Relaxed structures from a DFT study of a vacancy of P next to interstitial H in InP (F-43m)

They can include metastable forms and reference structures, such as a clean host or a free molecule. Learned potentials proposed many of the starting structures, and made any amorphous part.

A periodic cell (HIn128P127, charge +2), relaxed in HSE06:
256
Lattice="-11.8042 11.8042 11.8042 11.8042 -11.8042 11.8042 11.8042 11.8042 -11.8042" pbc="T T T"
In 11.813 8.857 -8.846
In 8.859 11.809 -8.848
P 7.381 7.375 -7.371
P 13.281 7.376 -7.376
P 10.328 10.327 -7.379
In 5.901 5.903 -5.896
In 11.801 5.908 -5.902
In 8.856 8.854 -5.897
In 5.901 11.807 -5.897
In 11.808 11.795 -5.904
In 8.843 14.755 -5.904
P 7.377 4.427 -4.425
P 13.276 4.433 -4.425
P 4.425 7.379 -4.426
P 10.328 7.378 -4.425
P 7.375 10.327 -4.428
P 13.279 10.324 -4.427
P 10.316 13.266 -4.439
P 7.37 16.227 -4.429
In 5.902 2.95 -2.952
In 2.953 5.902 -2.953
In 8.854 5.902 -2.952
In 5.902 8.851 -2.953
In 5.896 14.752 -2.951
In 2.952 17.706 -2.954
In 11.803 2.962 -2.949
In 17.717 2.977 -2.941
In 14.753 5.909 -2.949
In 11.804 8.85 -2.95
In 8.846 11.795 -2.948
P 1.477 1.475 -1.476
P 7.376 1.477 -1.472
P 13.278 1.477 -1.474
P 19.182 1.477 -1.478
P 4.425 4.425 -1.479
P 10.327 4.428 -1.472
P 16.228 4.433 -1.473
P 7.379 7.378 -1.479
P 13.275 7.377 -1.471
P 4.426 10.329 -1.481
P 10.329 10.327 -1.477
P 1.476 13.279 -1.477
P 7.378 13.28 -1.478
P 4.427 16.233 -1.478
P 1.48 19.182 -1.475
In 0.007 0.004 0.004
In 5.9 0.006 0.006
In 11.802 0.002 0.002
In 17.718 0.032 0.032
In 2.956 2.947 -0.004
In 8.853 2.951 0
In 14.752 2.962 0
In 5.909 5.895 -0.013
In 11.798 5.904 0.005
In 8.857 8.848 -0.004
In 14.753 8.85 -0.001
In 2.949 8.855 -0.015
In 5.903 11.8 -0.01
In 11.8 11.797 0.004
In 8.847 14.75 0.004
In 2.947 14.762 -0.01
In 0.009 17.705 -0.005
In 5.896 17.707 0.002
P 1.477 -1.476 1.474
P 7.376 -1.472 1.477
P 13.278 -1.474 1.476
P 19.182 -1.478 1.477
P -1.475 1.475 1.475
P 4.428 1.486 1.485
P 10.329 1.475 1.475
P 16.219 1.482 1.482
P 1.474 4.423 1.47
P 7.376 4.428 1.475
P 13.276 4.428 1.477
P 19.178 4.425 1.473
P 4.427 7.377 1.46
P 10.318 7.375 1.485
P 1.476 10.328 1.47
P 7.381 10.33 1.47
P -1.476 13.28 1.474
P 4.438 13.292 1.461
P 1.477 16.23 1.475
P -1.462 19.17 1.487
In 5.902 -2.952 2.949
In 2.956 -0.003 2.946
In 0.004 2.948 2.948
In 2.981 5.876 2.919
In 14.756 5.902 2.949
In 5.928 8.823 2.919
In 11.807 8.848 2.946
In -0.036 8.862 2.91
In 2.942 11.84 2.91
In 8.856 11.8 2.947
In -0.005 14.761 2.945
In 5.903 14.765 2.95
In 2.95 17.712 2.947
In 11.803 -2.949 2.962
In 17.717 -2.941 2.976
In 8.853 0.001 2.95
In 14.752 0.001 2.962
In 5.909 2.959 2.959
In 11.803 2.951 2.95
In 17.707 2.956 2.956
In 8.845 5.894 2.959
In -2.951 17.705 2.96
P 7.377 -4.424 4.426
P 13.276 -4.424 4.433
P 4.426 -1.478 4.424
P 10.327 -1.472 4.428
P 16.228 -1.472 4.433
P 1.474 1.471 4.423
P 7.376 1.476 4.427
P 13.276 1.477 4.428
P 19.178 1.474 4.424
P -1.479 4.422 4.421
P 4.437 4.448 4.447
P 10.328 4.428 4.427
P 16.228 4.427 4.426
P 1.449 7.333 4.391
P 7.356 7.367 4.447
P 13.282 7.378 4.424
P -1.478 10.327 4.425
P 10.333 10.33 4.422
P 4.471 10.355 4.391
P -4.425 13.278 4.429
P 1.477 13.281 4.425
P 7.382 13.282 4.421
P -1.474 16.229 4.429
P 4.428 16.237 4.422
In 2.689 9.115 5.609
In 5.901 -5.896 5.902
In 11.801 -5.902 5.908
In 2.953 -2.952 5.901
In 8.854 -2.952 5.901
In 14.752 -2.949 5.909
In 5.909 -0.013 5.895
In 11.798 0.006 5.904
In 2.981 2.92 5.876
In 14.756 2.95 5.901
In 8.845 2.959 5.894
In -0.052 5.911 5.911
In 11.817 5.895 5.895
In 17.7 5.903 5.902
In 8.884 8.823 5.875
In -2.977 8.864 5.891
In -0.032 11.836 5.89
In 5.893 11.856 5.911
In -2.957 14.761 5.901
In 2.94 14.781 5.891
In 5.849 5.955 5.954
H 4.8 7.005 7.003
P 1.449 4.392 7.333
P 7.412 10.355 7.332
P 7.381 -7.371 7.375
P 13.281 -7.375 7.376
P 4.425 -4.426 7.378
P 10.328 -4.424 7.377
P 7.379 -1.478 7.378
P 13.274 -1.471 7.376
P 4.427 1.46 7.376
P 10.318 1.486 7.375
P 16.228 1.476 7.377
P 7.356 4.448 7.366
P 13.282 4.425 7.378
P -7.378 7.379 7.378
P -1.51 7.377 7.377
P 10.344 7.377 7.376
P -4.434 10.332 7.379
P 1.463 10.341 7.407
P -7.378 13.28 7.379
P -1.483 13.287 7.388
P 4.427 13.314 7.377
In 11.804 -2.949 8.849
In 8.857 -0.003 8.848
In 14.753 0 8.849
In 5.928 2.92 8.822
In 11.807 2.947 8.848
In 8.884 5.876 8.822
In -0.051 8.842 8.841
In 2.962 11.854 8.841
In 11.813 -8.846 8.856
In 8.856 -5.897 8.853
In 5.902 -2.952 8.85
In 2.949 -0.014 8.854
In -0.036 2.911 8.861
In -2.977 5.892 8.863
In -5.909 8.856 8.855
In 11.818 8.855 8.854
In -8.85 11.804 8.854
In -2.963 11.805 8.855
In 8.893 11.84 8.861
In 2.689 5.61 9.114
In 6.194 9.115 9.114
P 10.328 -7.378 10.326
P 7.375 -4.428 10.326
P 13.279 -4.427 10.324
P 4.426 -1.48 10.329
P 10.329 -1.476 10.327
P 1.476 1.471 10.327
P 7.381 1.471 10.329
P -1.478 4.426 10.326
P 10.333 4.423 10.329
P -4.434 7.38 10.331
P 1.463 7.408 10.34
P -7.377 10.333 10.333
P -1.477 10.33 10.33
P 4.396 10.341 10.34
P 10.333 10.328 10.328
P 4.471 4.392 10.354
P 7.412 7.333 10.354
In 8.858 -8.848 11.808
In 5.901 -5.896 11.806
In 11.808 -5.904 11.795
In 8.846 -2.947 11.794
In 5.903 -0.009 11.799
In 11.799 0.004 11.796
In 2.942 2.911 11.84
In 8.856 2.948 11.8
In -0.032 5.89 11.836
In -8.85 8.855 11.804
In -2.963 8.856 11.804
In 8.893 8.862 11.84
In 5.892 5.911 11.855
In 2.962 8.842 11.854
P 4.424 -4.426 13.279
P 10.316 -4.438 13.266
P 1.476 -1.477 13.278
P 7.378 -1.478 13.279
P -1.476 1.475 13.279
P 4.438 1.462 13.291
P -4.425 4.429 13.277
P 1.477 4.426 13.281
P 7.382 4.422 13.282
P -7.378 7.38 13.279
P -1.483 7.389 13.286
P 4.427 7.377 13.314
In 8.847 0.005 14.749
In 8.843 -5.904 14.754
In 5.896 -2.95 14.751
In 2.947 -0.009 14.762
In -0.005 2.945 14.76
In 5.903 2.95 14.764
In -2.957 5.901 14.76
In 2.94 5.891 14.78
P 7.37 -4.429 16.226
P 4.427 -1.478 16.232
P 1.477 1.476 16.229
P -1.474 4.429 16.228
P 4.428 4.423 16.237
In 2.952 -2.953 17.705
In 0.009 -0.004 17.704
In 5.896 0.003 17.706
In 2.95 2.948 17.711
In -2.951 2.96 17.704
P 1.48 -1.475 19.181
P -1.462 1.488 19.169

A periodic cell (HIn128P127, charge +2), relaxed in HSE06:
256
Lattice="-11.8042 11.8042 11.8042 11.8042 -11.8042 11.8042 11.8042 11.8042 -11.8042" pbc="T T T"
In 11.817 8.856 -8.843
In 8.86 11.812 -8.841
P 7.384 7.373 -7.365
P 13.285 7.374 -7.375
P 10.33 10.326 -7.377
P 7.374 13.282 -7.377
In 5.91 5.894 -5.891
In 11.808 5.901 -5.901
In 17.699 5.904 -5.904
In 8.86 8.852 -5.894
In 5.901 11.812 -5.894
In 11.809 11.796 -5.905
In 8.844 14.76 -5.905
P 13.281 4.425 -4.426
P 10.333 7.374 -4.426
P 7.376 10.327 -4.43
P 10.315 13.267 -4.441
In 8.858 5.894 -2.958
In 14.754 5.904 -2.951
In 11.809 8.849 -2.955
In 5.901 8.852 -2.957
In 8.845 11.796 -2.95
In 5.897 14.761 -2.955
In 2.952 17.705 -2.951
In 17.709 2.966 -2.945
P 19.18 1.478 -1.473
P 4.429 4.423 -1.489
P 10.333 4.419 -1.481
P 16.228 4.429 -1.473
P 7.381 7.375 -1.489
P 13.279 7.377 -1.475
P 4.423 10.332 -1.489
P 10.335 10.33 -1.486
P 7.378 13.287 -1.486
P 4.425 16.23 -1.475
P 1.477 19.179 -1.473
In 0.008 0.004 0.004
In 2.955 2.943 -0.022
In 8.856 2.948 -0.008
In 14.75 2.953 -0.006
In 5.903 5.9 -0.021
In 11.803 5.898 -0.005
In 8.861 8.849 -0.022
In 14.755 8.849 0
In 2.949 8.855 -0.021
In 5.897 11.812 -0.022
In 11.799 11.796 0.004
In 2.947 14.754 -0.005
In 8.844 14.751 0.004
In 5.897 17.706 0
In 17.719 0.046 0.053
P 1.458 4.41 1.439
P 7.393 10.345 1.439
P 7.38 -1.47 1.474
P 13.274 -1.471 1.484
P 19.182 -1.474 1.489
P 4.424 1.479 1.47
P 10.328 1.475 1.472
P 16.215 1.491 1.495
P 22.13 1.474 1.473
P 7.374 4.429 1.465
P 13.273 4.423 1.474
P 4.426 7.378 1.456
P 10.324 7.38 1.47
P 1.478 10.326 1.465
P 4.428 13.276 1.47
P 1.472 16.225 1.474
P -1.46 19.166 1.495
In 2.955 -0.003 2.944
In 5.908 2.95 2.934
In -0.001 2.951 2.941
In 2.931 5.883 2.885
In 8.854 5.896 2.934
In 14.755 5.9 2.945
In 11.806 8.848 2.944
In -0.002 8.859 2.934
In 5.921 8.872 2.885
In 2.944 11.805 2.934
In 8.853 11.804 2.941
In 5.897 14.758 2.944
In 2.948 17.707 2.945
In 11.799 -2.943 2.969
In 17.718 -2.939 2.989
In 8.851 0.008 2.951
In 14.747 0.004 2.969
In 11.796 2.953 2.951
In 17.708 2.964 2.962
In -2.944 11.802 2.951
In 0.001 14.747 2.951
In -2.947 17.698 2.969
P 7.371 -4.423 4.429
P 13.272 -4.422 4.439
P 4.426 -1.477 4.42
P 10.319 -1.465 4.432
P 16.225 -1.468 4.439
P 1.471 1.473 4.418
P 7.366 1.488 4.428
P 13.268 1.485 4.432
P -1.479 4.422 4.418
P 4.384 4.426 4.399
P 10.315 4.438 4.428
P 16.227 4.432 4.429
P 1.474 7.336 4.399
P 7.377 7.419 4.399
P 13.281 7.377 4.42
P -1.463 10.317 4.428
P 4.468 10.329 4.399
P 10.33 10.333 4.418
P -4.416 13.27 4.432
P 1.486 13.267 4.428
P 7.381 13.282 4.418
P -1.467 16.22 4.432
P 4.425 16.232 4.42
In 5.823 5.98 5.775
In 3.027 8.776 5.774
In 11.796 -5.901 5.91
In 2.957 -2.954 5.9
In 8.848 -2.95 5.903
In 14.746 -2.943 5.913
In 5.905 -0.012 5.893
In 11.776 0.027 5.907
In 2.965 2.913 5.89
In 8.797 3.007 5.897
In 14.754 2.955 5.903
In -0.039 5.916 5.891
In 11.816 5.898 5.893
In 8.891 8.839 5.891
In 14.757 8.847 5.9
In -2.964 8.857 5.893
In 0.055 11.748 5.898
In -5.902 11.8 5.903
In 5.887 11.842 5.891
In -2.924 14.728 5.907
In 2.947 14.767 5.893
H 4.427 7.377 6.445
P 1.441 4.393 7.341
P 7.411 10.362 7.341
P 7.373 -7.375 7.374
P 4.426 -4.427 7.38
P 10.323 -4.423 7.378
P 16.23 -4.427 7.374
P 1.479 -1.478 7.374
P 7.375 -1.474 7.379
P 13.261 -1.457 7.372
P 4.424 1.46 7.377
P 10.284 1.52 7.37
P 16.227 1.481 7.378
P -4.43 4.431 7.374
P 13.277 4.428 7.379
P 7.265 4.538 7.357
P -7.378 7.378 7.38
P -1.491 7.375 7.377
P 10.343 7.38 7.377
P 1.586 10.217 7.357
P -4.425 10.327 7.379
P -1.432 13.235 7.37
P -7.375 13.274 7.378
P 4.428 13.295 7.377
P -4.409 16.212 7.372
In 8.847 -5.898 8.849
In 14.755 -5.901 8.847
In 11.798 -2.943 8.847
In 8.848 0.007 8.847
In 14.747 0.006 8.847
In 5.9 2.94 8.822
In 11.796 2.955 8.847
In 8.863 5.903 8.822
In -0.012 8.851 8.822
In -8.849 11.799 8.849
In -2.944 11.8 8.847
In 2.952 11.815 8.822
In -5.895 14.749 8.847
In 0.004 14.748 8.847
In 11.811 -8.845 8.854
In 5.902 -2.953 8.853
In 2.948 -0.015 8.859
In -0.045 2.907 8.867
In -2.967 5.899 8.859
In -5.905 8.854 8.853
In 11.819 8.856 8.859
In 8.896 11.848 8.867
In 2.632 5.584 9.17
In 6.22 9.171 9.17
P 10.321 -7.379 10.318
P 7.377 -4.426 10.329
P 13.275 -4.424 10.316
P 4.428 -1.478 10.331
P 10.323 -1.468 10.323
P 1.476 1.473 10.332
P 7.37 1.491 10.319
P 13.271 1.481 10.323
P -1.479 4.428 10.332
P 10.313 4.433 10.319
P -4.43 7.38 10.331
P -7.377 10.329 10.329
P -1.461 10.322 10.319
P 10.331 10.327 10.332
P -4.42 13.274 10.323
P 1.482 13.264 10.319
P 4.458 4.399 10.372
P 7.405 7.345 10.372
P 1.447 7.41 10.371
P 4.394 10.356 10.371
In 8.857 -8.845 11.809
In 5.901 -5.898 11.804
In 11.795 -5.898 11.782
In 8.853 -2.947 11.8
In 5.906 -0.003 11.798
In 11.8 0.003 11.796
In 8.853 2.951 11.801
In 11.806 5.897 11.798
In -8.85 8.853 11.804
In -2.954 8.858 11.798
In -5.899 11.805 11.8
In -0.001 11.804 11.801
In 2.937 2.905 11.857
In -0.046 5.889 11.857
In 5.888 5.915 11.872
In 2.964 8.84 11.872
In 8.898 8.866 11.857
P 7.376 -7.376 13.278
P 4.426 -4.427 13.279
P 10.332 -4.429 13.274
P 1.476 -1.477 13.279
P 7.383 -1.472 13.278
P -1.474 1.477 13.277
P 4.441 1.46 13.299
P 10.328 1.476 13.276
P -4.429 4.428 13.278
P 1.474 4.425 13.293
P 7.382 4.421 13.288
P -7.378 7.378 13.279
P -1.492 7.393 13.299
P 4.426 7.378 13.332
P -10.328 10.327 13.278
In 8.85 -5.897 14.749
In 5.901 -2.949 14.749
In -5.9 8.853 14.749
In 2.948 -0.014 14.766
In -0.008 2.943 14.767
In 5.909 2.946 14.773
In -2.965 5.899 14.766
In 2.938 5.89 14.793
P 7.375 -4.426 16.224
P 4.429 -1.481 16.233
P 1.477 1.473 16.232
P -1.478 4.429 16.232
P 4.431 4.419 16.243
In 5.899 -5.896 17.704
In 0.007 -0.005 17.704
In 2.951 2.944 17.714
In -2.957 2.959 17.704
P 1.477 -1.48 19.178
P -1.463 1.488 19.167
P 1.476 4.428 19.178
P 1.474 1.468 22.122

A periodic cell (HIn128P127), relaxed in HSE06:
256
Lattice="-11.8042 11.8042 11.8042 11.8042 -11.8042 11.8042 11.8042 11.8042 -11.8042" pbc="T T T"
In 11.799 8.863 -8.848
P 7.393 7.429 -7.353
P 13.246 7.368 -7.362
P 10.354 10.393 -7.403
In 11.751 5.907 -5.875
In 17.7 5.906 -5.891
In 8.888 8.927 -5.937
In 14.734 8.855 -5.9
In 5.907 11.829 -5.897
In 6.279 5.987 -5.525
P 13.253 4.429 -4.426
P 4.451 7.429 -4.411
P 10.303 7.429 -4.442
P 7.377 10.354 -4.426
In 8.476 5.987 -3.328
In 3.003 5.907 -2.978
In 14.737 5.908 -2.961
In 11.785 8.875 -2.957
In 8.848 11.829 -2.956
In 11.744 2.995 -2.939
In 5.867 8.927 -2.916
In 5.891 14.768 -2.94
P 10.11 4.52 -1.694
P 4.567 4.384 -1.616
P 13.242 1.494 -1.492
P 16.215 4.425 -1.491
P 1.509 7.368 -1.491
P 7.362 7.429 -1.5
P 13.25 7.381 -1.495
P 4.401 10.393 -1.45
P 10.327 10.36 -1.477
P 7.38 13.304 -1.467
P 4.402 16.227 -1.451
In 3.032 2.953 -0.081
In 8.865 2.995 -0.059
In 5.929 5.907 -0.053
In 11.674 5.895 -0.13
In 0.01 0.005 -0.005
In 11.803 -0.001 -0.001
In 17.701 0.011 -0.003
In 14.726 2.96 -0.015
In 0.024 5.899 -0.021
In 17.698 5.894 -0.02
In 14.734 8.847 -0.011
In 2.955 8.863 -0.004
In 8.847 8.875 -0.019
In -0.005 11.809 0.01
In 5.899 11.842 0.018
In 2.913 14.767 0.038
In -0.021 17.703 0.024
In 5.893 17.696 0.016
In 2.943 20.64 0.008
P 10.312 1.494 1.438
P 1.534 4.417 1.417
P 7.378 4.429 1.449
P 13.197 4.448 1.393
P 4.441 7.368 1.442
P 10.309 7.381 1.446
P 13.283 -1.471 1.479
P 19.181 -1.455 1.479
P 4.441 1.473 1.458
P 16.215 1.492 1.46
P 16.211 7.36 1.451
P 1.473 10.328 1.478
P 7.378 10.349 1.472
P -1.49 13.277 1.493
P 4.413 13.301 1.497
P 1.416 16.222 1.535
P -1.491 19.173 1.509
P 4.413 19.168 1.492
In 2.956 0.005 2.941
In 8.856 0.007 2.933
In 14.752 0.017 2.948
In 20.659 0.038 2.933
In 0.038 2.962 2.913
In 5.916 2.952 2.934
In 11.789 2.96 2.922
In 17.695 2.962 2.937
In 2.972 5.899 2.927
In 8.843 5.908 2.933
In 14.702 5.89 2.898
In 0.008 8.835 2.943
In 11.793 8.847 2.93
In 5.904 8.855 2.93
In 5.896 -2.965 2.964
In 11.825 -2.957 2.962
In 17.712 -2.929 2.97
In 2.941 11.809 2.956
In 8.858 11.815 2.954
In -0.081 14.757 3.032
In 5.897 14.766 2.971
In -2.979 17.711 3.004
In 2.926 17.703 2.972
P 7.38 -4.431 4.438
P 13.309 -4.423 4.447
P 4.417 -1.479 4.426
P 10.334 -1.469 4.417
P 16.232 -1.444 4.428
P 1.497 1.497 4.414
P 7.377 1.47 4.418
P 13.264 1.492 4.411
P 19.179 1.5 4.418
P -1.452 4.423 4.403
P 4.444 4.431 4.413
P 10.312 4.425 4.411
P 16.199 4.436 4.395
P 1.491 7.364 4.413
P 7.379 7.387 4.417
P 13.255 7.36 4.408
P -1.475 10.298 4.426
P 4.425 10.325 4.418
P 10.338 10.335 4.421
P 1.457 13.277 4.441
P 7.378 13.283 4.434
P 4.413 16.235 4.444
P -1.616 16.188 4.567
In 11.822 -5.896 5.912
In 8.859 -2.943 5.9
In 14.774 -2.929 5.908
In 0.017 0.038 5.9
In 5.9 -0.003 5.898
In 11.801 0.011 5.897
In 8.847 2.95 5.896
In -2.941 2.964 5.892
In 2.971 2.962 5.897
In 14.741 2.962 5.891
In 0.016 5.892 5.893
In 5.913 5.906 5.896
In 11.784 5.894 5.895
In 17.692 5.887 5.888
In -2.949 8.818 5.9
In 2.964 8.839 5.896
In 14.736 8.816 5.893
In 8.855 8.861 5.896
In 0.016 11.759 5.897
In 5.898 11.802 5.9
In 2.934 14.756 5.916
In -3.033 14.527 5.984
P 7.377 -7.378 7.378
P 13.306 -7.375 7.377
P 4.416 -4.417 7.38
P 10.338 -4.417 7.376
P 1.472 -1.455 7.378
P 7.377 -1.474 7.378
P 13.283 -1.455 7.377
P -1.467 1.5 7.38
P 4.433 1.479 7.378
P 10.321 1.479 7.377
P 16.222 1.5 7.375
P -4.427 4.429 7.378
P 1.492 4.428 7.379
P 7.377 4.426 7.378
P 13.263 4.428 7.376
P -1.464 7.355 7.378
P 4.438 7.374 7.38
P 10.317 7.374 7.375
P 16.219 7.355 7.377
P -4.427 10.288 7.378
P 1.486 10.3 7.385
P 7.377 10.331 7.378
P 13.269 10.3 7.371
P -1.446 13.2 7.422
P 4.417 13.275 7.377
H -4.427 14.868 7.378
In 8.859 -5.898 8.842
In -5.821 14.527 8.772
In 5.896 14.754 8.847
In 5.896 -2.943 8.856
In 11.825 -2.949 8.851
In 2.954 0.011 8.858
In 8.855 -0.003 8.857
In 14.737 0.038 8.856
In 5.908 2.95 8.859
In 0.013 2.962 8.864
In 11.784 2.962 8.858
In -2.938 5.887 8.867
In 2.971 5.894 8.861
In 8.842 5.906 8.859
In 14.739 5.892 8.862
In -5.905 8.818 8.856
In 0.019 8.816 8.862
In 11.791 8.839 8.86
In 5.9 8.861 8.859
In -2.93 11.718 8.875
In 2.933 11.811 8.857
In 8.857 11.802 8.855
P 10.342 -7.374 10.311
P 7.375 -4.431 10.317
P 4.421 -1.469 10.339
P 10.337 -1.479 10.33
P 1.491 1.492 10.345
P 7.378 1.47 10.338
P 13.258 1.497 10.342
P 4.442 4.425 10.344
P 10.311 4.431 10.342
P -4.426 7.355 10.34
P 1.5 7.36 10.348
P 7.376 7.387 10.339
P 13.263 7.364 10.342
P -7.379 10.298 10.33
P 4.416 10.335 10.334
P 10.329 10.325 10.338
P -10.311 13.277 10.314
P 7.377 13.283 10.322
P -1.444 4.436 10.36
P -1.452 10.275 10.353
P -4.382 13.2 10.359
In 8.858 -8.842 11.784
In 8.859 -2.965 11.791
In 0.003 0.017 11.807
In 5.898 0.007 11.822
In -2.94 2.962 11.818
In 2.966 2.96 11.833
In 8.839 2.952 11.821
In 5.912 5.908 11.823
In -2.942 8.816 11.823
In 2.961 8.847 11.825
In 8.851 8.855 11.825
In -5.907 11.759 11.821
In 0.053 5.89 11.857
P 10.341 -10.307 13.258
P 7.376 -7.377 13.263
P 10.342 -4.44 13.264
P 1.472 -1.471 13.276
P 7.37 -1.504 13.269
P -1.46 1.492 13.295
P 4.443 1.494 13.317
P -4.425 4.428 13.296
P 7.377 4.429 13.306
P -1.457 7.36 13.304
P 4.446 7.381 13.309
P -10.327 10.328 13.277
P -4.42 10.3 13.29
P 1.558 4.448 13.362
In 8.862 -5.913 14.739
In 5.893 -2.989 14.736
In 8.858 -0.045 14.739
In 2.951 -0.001 14.756
In 0.029 2.96 14.771
In 5.89 2.995 14.815
In -2.944 5.894 14.775
In 3.081 5.895 14.886
P 7.377 -4.449 16.22
P 4.402 -1.529 16.207
P 7.333 1.396 16.201
P 1.512 1.494 16.247
P -1.46 4.425 16.247
P 4.645 4.52 16.449
In 5.88 -0.086 17.685
In 0.018 0.007 17.703
In -2.945 2.95 17.712
In 3.01 2.995 17.694
P 4.397 1.395 19.137
P -1.467 1.47 19.182
In 0.017 2.952 20.643
In 2.934 -0.046 20.662
